Relaxed crystal structures

Zn4PF5 (I4/mcm), relaxed in r2SCAN+rVV10:
{"group": "I4/mcm", "cell": {"a": 5.322, "c": 17.544}, "sites": [["Zn", "4b", 0, 0.5, 0.25], ["Zn", "4d", 0, 0.5, 0], ["Zn", "8f", 0, 0, 0.1322], ["P", "4c", 0, 0, 0], ["F", "4a", 0, 0, 0.25], ["F", "16l", 0.1659, 0.6659, 0.1619]]}

Zn4PF5 (P31m), relaxed in r2SCAN+rVV10:
{"group": "P31m", "cell": {"a": 5.901, "c": 6.344}, "sites": [["Zn", "1a", 0, 0, 0], ["Zn", "3c", 0.3155, 0, 0.4486], ["P", "1a", 0, 0, 0.6463], ["F", "2b", "1/3", "2/3", 0.4679], ["F", "3c", 0.2869, 0, 0.1504]]}

Zn4PF5 (Cmcm), relaxed in r2SCAN+rVV10:
{"group": "Cmcm", "cell": {"a": 3.96, "b": 35.19, "c": 4.027}, "sites": [["Zn", "4c", 0, 0.2424, 0.25], ["P", "4c", 0, 0.7908, 0.25], ["Zn", "4c", 0, 0.3281, 0.25], ["F", "4c", 0, 0.6585, 0.25], ["F", "4c", 0, 0.3864, 0.25], ["Zn", "4c", 0, 0.602, 0.25], ["F", "4c", 0, 0.0915, 0.25], ["F", "4c", 0, 0.5439, 0.25], ["Zn", "4c", 0, 0.0336, 0.25], ["F", "4c", 0, 0.976, 0.25]]}

Zn4PF5 (P-4m2), relaxed in r2SCAN+rVV10:
{"group": "P-4m2", "cell": {"a": 3.974, "c": 70.609}, "sites": [["Zn", "1a", 0, 0, 0], ["P", "2g", 0, 0.5, 0.0193], ["Zn", "2e", 0, 0, 0.0433], ["Zn", "2f", 0.5, 0.5, 0.0365], ["P", "2g", 0, 0.5, 0.9395], ["Zn", "2f", 0.5, 0.5, 0.0798], ["P", "2g", 0, 0.5, 0.0991], ["Zn", "2f", 0.5, 0.5, 0.1232], ["Zn", "2e", 0, 0, 0.1162], ["P", "2g", 0, 0.5, 0.8598], ["Zn", "2e", 0, 0, 0.1588], ["F", "2e", 0, 0, 0.1882], ["Zn", "2g", 0, 0.5, 0.1941], ["F", "2g", 0, 0.5, 0.1657], ["F", "2g", 0, 0.5, 0.2231], ["Zn", "2f", 0.5, 0.5, 0.2282], ["F", "2f", 0.5, 0.5, 0.1993], ["F", "2f", 0.5, 0.5, 0.2571], ["Zn", "2g", 0, 0.5, 0.7378], ["F", "2g", 0, 0.5, 0.7668], ["F", "2g", 0, 0.5, 0.7089], ["Zn", "2e", 0, 0, 0.2961], ["F", "2e", 0, 0, 0.2672], ["F", "2e", 0, 0, 0.3251], ["Zn", "2g", 0, 0.5, 0.3301], ["F", "2g", 0, 0.5, 0.3012], ["F", "2g", 0, 0.5, 0.3591], ["Zn", "2f", 0.5, 0.5, 0.3641], ["F", "2f", 0.5, 0.5, 0.3351], ["F", "2f", 0.5, 0.5, 0.393], ["Zn", "2g", 0, 0.5, 0.6019], ["F", "2g", 0, 0.5, 0.6309], ["F", "2g", 0, 0.5, 0.573], ["Zn", "2e", 0, 0, 0.432], ["F", "2e", 0, 0, 0.4031], ["F", "2e", 0, 0, 0.461], ["Zn", "2g", 0, 0.5, 0.466], ["F", "2g", 0, 0.5, 0.4371], ["F", "2g", 0, 0.5, 0.495], ["Zn", "1c", 0.5, 0.5, 0.5], ["F", "2f", 0.5, 0.5, 0.4711]]}

Zn4PF5 (P2), relaxed in r2SCAN+rVV10:
{"group": "P2", "cell": {"a": 35.444, "b": 5.709, "c": 5.291, "beta": 94.9}, "sites": [["Zn", "1a", 0, 0.165, 0], ["Zn", "1b", 0, 0.8576, 0.5], ["F", "2e", 0.0299, 0.1261, 0.6868], ["F", "2e", 0.0299, 0.8965, 0.1868], ["F", "2e", 0.0341, 0.396, 0.1886], ["F", "2e", 0.0341, 0.6266, 0.6886], ["Zn", "2e", 0.0636, 0.665, 0.0364], ["Zn", "2e", 0.0636, 0.3576, 0.5364], ["F", "2e", 0.0938, 0.397, 0.8834], ["F", "2e", 0.0938, 0.6256, 0.3834], ["F", "2e", 0.0981, 0.1272, 0.388], ["F", "2e", 0.0981, 0.8954, 0.888], ["Zn", "2e", 0.1273, 0.1652, 0.0731], ["Zn", "2e", 0.1273, 0.8574, 0.5731], ["F", "2e", 0.1579, 0.1243, 0.7618], ["F", "2e", 0.1579, 0.8983, 0.2618], ["F", "2e", 0.162, 0.3953, 0.2603], ["F", "2e", 0.162, 0.6273, 0.7602], ["Zn", "2e", 0.1908, 0.6658, 0.1088], ["Zn", "2e", 0.1908, 0.3568, 0.6088], ["F", "2e", 0.2217, 0.3988, 0.9549], ["F", "2e", 0.2217, 0.6237, 0.4548], ["F", "2e", 0.2265, 0.1311, 0.464], ["F", "2e", 0.2265, 0.8916, 0.9643], ["Zn", "2e", 0.2547, 0.1706, 0.1476], ["Zn", "2e", 0.2547, 0.852, 0.6477], ["F", "2e", 0.2854, 0.116, 0.8402], ["F", "2e", 0.2855, 0.9071, 0.3409], ["F", "2e", 0.2917, 0.4081, 0.3157], ["F", "2e", 0.2915, 0.6146, 0.8163], ["Zn", "2e", 0.3185, 0.6878, 0.1675], ["Zn", "2e", 0.3184, 0.3353, 0.6675], ["P", "2e", 0.3799, 0.761, 0.1687], ["P", "2e", 0.3801, 0.2724, 0.673], ["Zn", "2e", 0.4132, 0.0105, 0.4466], ["Zn", "2e", 0.4167, 0.5119, 0.9489], ["Zn", "2e", 0.4203, 0.0215, 0.9504], ["Zn", "2e", 0.4213, 0.521, 0.4515], ["P", "2e", 0.4601, 0.2633, 0.231], ["P", "2e", 0.4601, 0.7709, 0.7285], ["Zn", "1d", 0.5, 0.0141, 0.5], ["Zn", "1c", 0.5, 0.5137, 0]]}

Zn4PF5 (P21), relaxed in r2SCAN+rVV10:
{"group": "P2_1", "cell": {"a": 37.503, "b": 4.917, "c": 5.694, "beta": 90.96}, "sites": [["Zn", "2a", 0, -0.0398, 0.7499], ["F", "2a", 0.0191, 0.2732, 0.9553], ["F", "2a", 0.0192, 0.1475, 0.4556], ["F", "2a", 0.0477, 0.7728, 0.7383], ["F", "2a", 0.0477, 0.6475, 0.2383], ["Zn", "2a", 0.0669, -0.0402, 0.4441], ["Zn", "2a", 0.0669, 0.4604, 0.9436], ["F", "2a", 0.0862, 0.2719, 0.65], ["F", "2a", 0.086, 0.1481, 0.1496], ["F", "2a", 0.1145, 0.7722, 0.4316], ["F", "2a", 0.1145, 0.6482, 0.9312], ["Zn", "2a", 0.1336, -0.0389, 0.1372], ["Zn", "2a", 0.1339, 0.4595, 0.6379], ["F", "2a", 0.1531, 0.2717, 0.3439], ["F", "2a", 0.1534, 0.1491, 0.8452], ["F", "2a", 0.1809, 0.7694, 0.1257], ["F", "2a", 0.1813, 0.65, 0.625], ["Zn", "2a", 0.201, -0.0448, 0.8354], ["Zn", "2a", 0.2007, 0.4624, 0.3309], ["F", "2a", 0.2209, 0.2627, 1.0437], ["F", "2a", 0.2199, 0.1559, 0.5435], ["F", "2a", 0.2482, 0.7677, 0.819], ["F", "2a", 0.2478, 0.6522, 0.3127], ["Zn", "2a", 0.2664, -0.0281, 0.5202], ["Zn", "2a", 0.2683, 0.4516, 1.0264], ["F", "2a", 0.2897, 0.271, 0.735], ["F", "2a", 0.2906, 0.1549, 0.2403], ["F", "2a", 0.3114, 0.7784, 0.5259], ["F", "2a", 0.3156, 0.6392, 1.0159], ["Zn", "2a", 0.3379, 0.9077, 0.2391], ["Zn", "2a", 0.3375, 0.4527, 0.7267], ["P", "2a", 0.3741, 0.1343, -0.0259], ["P", "2a", 0.3822, 0.6005, 0.4767], ["Zn", "2a", 0.405, 0.4959, 0.1202], ["Zn", "2a", 0.4014, 1, 0.6347], ["Zn", "2a", 0.4323, 0.998, 0.1406], ["Zn", "2a", 0.4379, 0.4916, 0.6539], ["P", "2a", 0.4629, 0.6317, 0.0007], ["P", "2a", 0.4599, 0.1065, 0.4916], ["Zn", "2a", 0.4991, 0.384, 0.263]]}

Zn4PF5 (P2), no spin, relaxed in r2SCAN+rVV10:
{"group": "P2", "cell": {"a": 34.822, "b": 5.724, "c": 5.228, "beta": 90.92}, "sites": [["Zn", "1a", 0, 0.16, 0], ["Zn", "1b", 0, 0.8482, 0.5], ["F", "2e", 0.0304, 0.1182, 0.6724], ["F", "2e", 0.0304, 0.8903, 0.1726], ["F", "2e", 0.0347, 0.3899, 0.1728], ["F", "2e", 0.0346, 0.618, 0.6731], ["Zn", "2e", 0.065, 0.6601, 0.0069], ["Zn", "2e", 0.065, 0.3482, 0.507], ["F", "2e", 0.0955, 0.3904, 0.8409], ["F", "2e", 0.0953, 0.6181, 0.3409], ["F", "2e", 0.0999, 0.1187, 0.3419], ["F", "2e", 0.0996, 0.8907, 0.841], ["Zn", "2e", 0.1301, 0.1602, 0.0139], ["Zn", "2e", 0.1301, 0.8477, 0.5142], ["F", "2e", 0.1607, 0.1167, 0.688], ["F", "2e", 0.1601, 0.888, 0.1849], ["F", "2e", 0.165, 0.3906, 0.1862], ["F", "2e", 0.1648, 0.6175, 0.6842], ["Zn", "2e", 0.1951, 0.6612, 0.0208], ["Zn", "2e", 0.1953, 0.3461, 0.5195], ["F", "2e", 0.2252, 0.3945, 0.8517], ["F", "2e", 0.2268, 0.614, 0.3552], ["F", "2e", 0.2278, 0.1061, 0.3495], ["F", "2e", 0.2309, 0.8817, 0.8555], ["Zn", "2e", 0.2589, 0.166, 0.0315], ["Zn", "2e", 0.2609, 0.8451, 0.5237], ["F", "2e", 0.2859, 0.1294, 0.6925], ["F", "2e", 0.2927, 0.9008, 0.1954], ["F", "2e", 0.2946, 0.3731, 0.2117], ["F", "2e", 0.3034, 0.6401, 0.6926], ["Zn", "2e", 0.3351, 0.7943, -0.0245], ["Zn", "2e", 0.3264, 0.3456, 0.5161], ["P", "2e", 0.3744, 0.5784, 0.2456], ["P", "2e", 0.3696, 0.0945, 0.7393], ["Zn", "2e", 0.4019, 0.2493, 0.0845], ["Zn", "2e", 0.4016, 0.7731, 0.5832], ["Zn", "2e", 0.4311, 0.7635, 0.093], ["Zn", "2e", 0.4292, 0.2639, 0.5859], ["P", "2e", 0.4609, 0.092, 0.2538], ["P", "2e", 0.459, 0.591, 0.7493], ["Zn", "1c", 0.5, 0.3319, 0], ["Zn", "1d", 0.5, 0.8197, 0.5]]}

Zn4PF5 (P2), relaxed in r2SCAN+rVV10:
{"group": "P2", "cell": {"a": 34.838, "b": 5.722, "c": 5.228, "beta": 90.91}, "sites": [["Zn", "1a", 0, 0.16, 0], ["Zn", "1b", 0, 0.8481, 0.5], ["F", "2e", 0.0304, 0.1181, 0.6724], ["F", "2e", 0.0304, 0.8903, 0.1726], ["F", "2e", 0.0347, 0.3899, 0.1728], ["F", "2e", 0.0346, 0.6178, 0.6731], ["Zn", "2e", 0.065, 0.6601, 0.0068], ["Zn", "2e", 0.065, 0.3481, 0.5069], ["F", "2e", 0.0955, 0.3904, 0.8408], ["F", "2e", 0.0953, 0.618, 0.3407], ["F", "2e", 0.0999, 0.1186, 0.3418], ["F", "2e", 0.0996, 0.8907, 0.8408], ["Zn", "2e", 0.1301, 0.1602, 0.0137], ["Zn", "2e", 0.1301, 0.8476, 0.5141], ["F", "2e", 0.1606, 0.1166, 0.6879], ["F", "2e", 0.1601, 0.888, 0.1848], ["F", "2e", 0.165, 0.3906, 0.1861], ["F", "2e", 0.1648, 0.6174, 0.6841], ["Zn", "2e", 0.1951, 0.6612, 0.0205], ["Zn", "2e", 0.1952, 0.3459, 0.5193], ["F", "2e", 0.2252, 0.3944, 0.8514], ["F", "2e", 0.2267, 0.6139, 0.355], ["F", "2e", 0.2278, 0.106, 0.3494], ["F", "2e", 0.2308, 0.8817, 0.8553], ["Zn", "2e", 0.2588, 0.166, 0.0313], ["Zn", "2e", 0.2609, 0.8448, 0.5235], ["F", "2e", 0.2859, 0.1292, 0.6924], ["F", "2e", 0.2927, 0.9005, 0.1952], ["F", "2e", 0.2946, 0.373, 0.2115], ["F", "2e", 0.3033, 0.6397, 0.6924], ["Zn", "2e", 0.335, 0.794, 0.975], ["Zn", "2e", 0.3263, 0.3453, 0.516], ["P", "2e", 0.3743, 0.5782, 0.2455], ["P", "2e", 0.3696, 0.0942, 0.7392], ["Zn", "2e", 0.4018, 0.2487, 0.0852], ["Zn", "2e", 0.4016, 0.7726, 0.5829], ["Zn", "2e", 0.431, 0.7628, 0.0929], ["Zn", "2e", 0.4293, 0.2629, 0.5867], ["P", "2e", 0.4608, 0.0915, 0.2537], ["P", "2e", 0.459, 0.5906, 0.7494], ["Zn", "1c", 0.5, 0.3312, 0], ["Zn", "1d", 0.5, 0.8194, 0.5]]}

Zn4PF5 (P2), relaxed in r2SCAN+rVV10:
{"group": "P2", "cell": {"a": 35.077, "b": 5.715, "c": 5.285, "beta": 93.83}, "sites": [["Zn", "1a", 0, 0.1645, 0], ["Zn", "1b", 0, 0.8564, 0.5], ["F", "2e", 0.03, 0.1253, 0.6827], ["F", "2e", 0.03, 0.8954, 0.1824], ["F", "2e", 0.0342, 0.3956, 0.1847], ["F", "2e", 0.0343, 0.6256, 0.6844], ["Zn", "2e", 0.0643, 0.6644, 0.0286], ["Zn", "2e", 0.0642, 0.3564, 0.5285], ["F", "2e", 0.0941, 0.395, 0.8726], ["F", "2e", 0.0943, 0.6253, 0.3725], ["F", "2e", 0.0984, 0.125, 0.3746], ["F", "2e", 0.0987, 0.8949, 0.8746], ["Zn", "2e", 0.1284, 0.1642, 0.0571], ["Zn", "2e", 0.1286, 0.8565, 0.5569], ["F", "2e", 0.1585, 0.1264, 0.7391], ["F", "2e", 0.1587, 0.8965, 0.2409], ["F", "2e", 0.1628, 0.3942, 0.2396], ["F", "2e", 0.1626, 0.6236, 0.7422], ["Zn", "2e", 0.1927, 0.6639, 0.0849], ["Zn", "2e", 0.1928, 0.3576, 0.5871], ["F", "2e", 0.2243, 0.3986, 0.9308], ["F", "2e", 0.222, 0.6243, 0.4262], ["F", "2e", 0.2283, 0.1367, 0.4346], ["F", "2e", 0.2258, 0.8967, 0.9255], ["Zn", "2e", 0.257, 0.1634, 0.1173], ["Zn", "2e", 0.2563, 0.8532, 0.6175], ["F", "2e", 0.2886, 0.1024, 0.8086], ["F", "2e", 0.2847, 0.894, 0.2927], ["F", "2e", 0.3059, 0.368, 0.1951], ["F", "2e", 0.2974, 0.6277, 0.6859], ["Zn", "2e", 0.339, 0.1951, 0.9492], ["Zn", "2e", 0.3274, 0.6449, 0.3919], ["P", "2e", 0.3755, 0.3998, 0.6809], ["P", "2e", 0.3706, 0.8831, 0.1873], ["Zn", "2e", 0.4032, 0.2005, 0.3673], ["Zn", "2e", 0.4027, 0.7274, 0.8629], ["Zn", "2e", 0.4297, 0.7156, 0.3795], ["Zn", "2e", 0.4318, 0.2189, 0.8716], ["P", "2e", 0.4611, 0.8889, 0.7264], ["P", "2e", 0.4594, 0.3898, 0.2291], ["Zn", "1d", 0.5, 0.16, 0.5], ["Zn", "1c", 0.5, 0.6489, 0]]}

Zn4PF5 (P1), relaxed in r2SCAN+rVV10:
{"group": "P1", "cell": {"a": 35.204, "b": 5.698, "c": 5.195, "alpha": 88.84, "beta": 90.6, "gamma": 93.14}, "sites": [["Zn", "1a", 0, 0.156, 0.75], ["Zn", "1a", -0.0005, 0.84, 0.2518], ["F", "1a", 0.0301, 0.1205, 0.4221], ["F", "1a", 0.9694, 0.8755, 0.5796], ["F", "1a", 0.0301, 0.8946, 0.9227], ["F", "1a", 0.9694, 0.1013, 0.079], ["F", "1a", 0.0344, 0.3958, 0.9229], ["F", "1a", 0.9651, 0.6002, 0.0789], ["F", "1a", 0.0344, 0.6218, 0.4226], ["F", "1a", 0.9651, 0.3741, 0.5792], ["Zn", "1a", 0.0645, 0.6778, 0.7542], ["Zn", "1a", 0.935, 0.3182, 0.2476], ["Zn", "1a", 0.065, 0.362, 0.256], ["Zn", "1a", 0.9345, 0.6339, 0.7457], ["F", "1a", 0.0951, 0.4181, 0.5877], ["F", "1a", 0.9044, 0.5778, 0.4141], ["F", "1a", 0.095, 0.6438, 0.0873], ["F", "1a", 0.9046, 0.3521, 0.9145], ["F", "1a", 0.0995, 0.1457, 0.0877], ["F", "1a", 0.9, 0.8502, 0.914], ["F", "1a", 0.0993, 0.9197, 0.5878], ["F", "1a", 0.9002, 0.0763, 0.4139], ["Zn", "1a", 0.13, 0.2, 0.7585], ["Zn", "1a", 0.8696, 0.7959, 0.2433], ["Zn", "1a", 0.1294, 0.8834, 0.2605], ["Zn", "1a", 0.8701, 0.1126, 0.7413], ["F", "1a", 0.1601, 0.1638, 0.4315], ["F", "1a", 0.8395, 0.8322, 0.5702], ["F", "1a", 0.1598, 0.9366, 0.9301], ["F", "1a", 0.8397, 0.0594, 0.0717], ["F", "1a", 0.1645, 0.4408, 0.9309], ["F", "1a", 0.8351, 0.5552, 0.0708], ["F", "1a", 0.1645, 0.6657, 0.4279], ["F", "1a", 0.8351, 0.3302, 0.5738], ["Zn", "1a", 0.1945, 0.7226, 0.7628], ["Zn", "1a", 0.8051, 0.2734, 0.2389], ["Zn", "1a", 0.195, 0.4041, 0.2632], ["Zn", "1a", 0.8045, 0.592, 0.7386], ["F", "1a", 0.2246, 0.4658, 0.594], ["F", "1a", 0.7749, 0.5302, 0.4078], ["F", "1a", 0.2266, 0.6813, 0.0945], ["F", "1a", 0.7729, 0.3147, 0.9071], ["F", "1a", 0.2275, 0.1782, 0.0894], ["F", "1a", 0.7721, 0.818, 0.9124], ["F", "1a", 0.2295, 0.9581, 0.593], ["F", "1a", 0.7699, 0.0379, 0.4084], ["Zn", "1a", 0.2585, 0.2467, 0.769], ["Zn", "1a", 0.7411, 0.7495, 0.2329], ["Zn", "1a", 0.26, 0.9255, 0.2656], ["Zn", "1a", 0.7395, 0.0705, 0.7359], ["F", "1a", 0.2853, 0.2226, 0.4268], ["F", "1a", 0.7143, 0.7728, 0.5754], ["F", "1a", 0.2904, 0.9815, 0.9305], ["F", "1a", 0.709, 0.0144, 0.0706], ["F", "1a", 0.2973, 0.4523, 0.9357], ["F", "1a", 0.7023, 0.5432, 0.0667], ["F", "1a", 0.3001, 0.7282, 0.4435], ["F", "1a", 0.6995, 0.2678, 0.557], ["Zn", "1a", 0.3335, 0.8949, 0.7161], ["Zn", "1a", 0.666, 0.1018, 0.2844], ["Zn", "1a", 0.3256, 0.4546, 0.2643], ["Zn", "1a", 0.674, 0.5411, 0.7377], ["Zn", "1a", 0.3703, 0.4478, 0.7623], ["Zn", "1a", 0.6295, 0.5483, 0.2359], ["P", "1a", 0.3746, 0.7386, 0.0399], ["P", "1a", 0.6249, 0.2577, -0.0427], ["P", "1a", 0.3707, 0.183, 0.457], ["P", "1a", 0.6288, 0.8122, 0.5412], ["Zn", "1a", 0.4157, 0.9788, 0.7599], ["Zn", "1a", 0.5841, 0.0331, 0.2595], ["Zn", "1a", 0.4169, 0.4653, 0.255], ["Zn", "1a", 0.5826, 0.5412, 0.7628], ["P", "1a", 0.4567, 0.2384, -0.0083], ["P", "1a", 0.5434, 0.7671, 0.0092], ["P", "1a", 0.455, 0.7366, 0.5003], ["P", "1a", 0.5442, 0.2662, 0.499], ["Zn", "1a", 0.5128, 0.5841, 0.3485], ["Zn", "1a", 0.5151, 0.0904, 0.847], ["Zn", "1a", 0.4858, 0.5831, 0.8469], ["Zn", "1a", 0.4853, 0.0755, 0.3434]]}

Zn4PF5 (P21), relaxed in r2SCAN+rVV10:
{"group": "P2_1", "cell": {"a": 5.092, "b": 4.754, "c": 22.732, "beta": 90.62}, "sites": [["Zn", "2a", 0.1766, 0.0077, 0.3874], ["Zn", "2a", 0.2223, 0.5702, 0.2571], ["Zn", "2a", 0.2551, 0.0462, 0.1406], ["Zn", "2a", 0.2456, 0.0445, 0.8965], ["Zn", "2a", 0.2506, 0.5458, 0.0193], ["Zn", "2a", 0.2466, 0.5485, 0.7709], ["Zn", "2a", 0.2786, 0.5524, 0.5005], ["Zn", "2a", 0.3114, 1, 0.6455], ["P", "2a", 0.056, 0.3245, 0.6879], ["P", "2a", 0.4801, 0.2894, 0.4287], ["F", "2a", 0.012, 0.8217, 0.463], ["F", "2a", 0.0749, 0.283, 0.2056], ["F", "2a", 0.0694, 0.3099, 0.8414], ["F", "2a", 0.0812, 0.3131, 0.0864], ["F", "2a", 0.0772, 0.2773, 0.9646], ["F", "2a", 0.4137, 0.7744, 0.8416], ["F", "2a", 0.4258, 0.7755, 0.087], ["F", "2a", 0.4202, 0.8134, 0.9647], ["F", "2a", 0.4356, 0.8132, 0.2066], ["F", "2a", 0.4808, 0.8251, 0.7211]]}
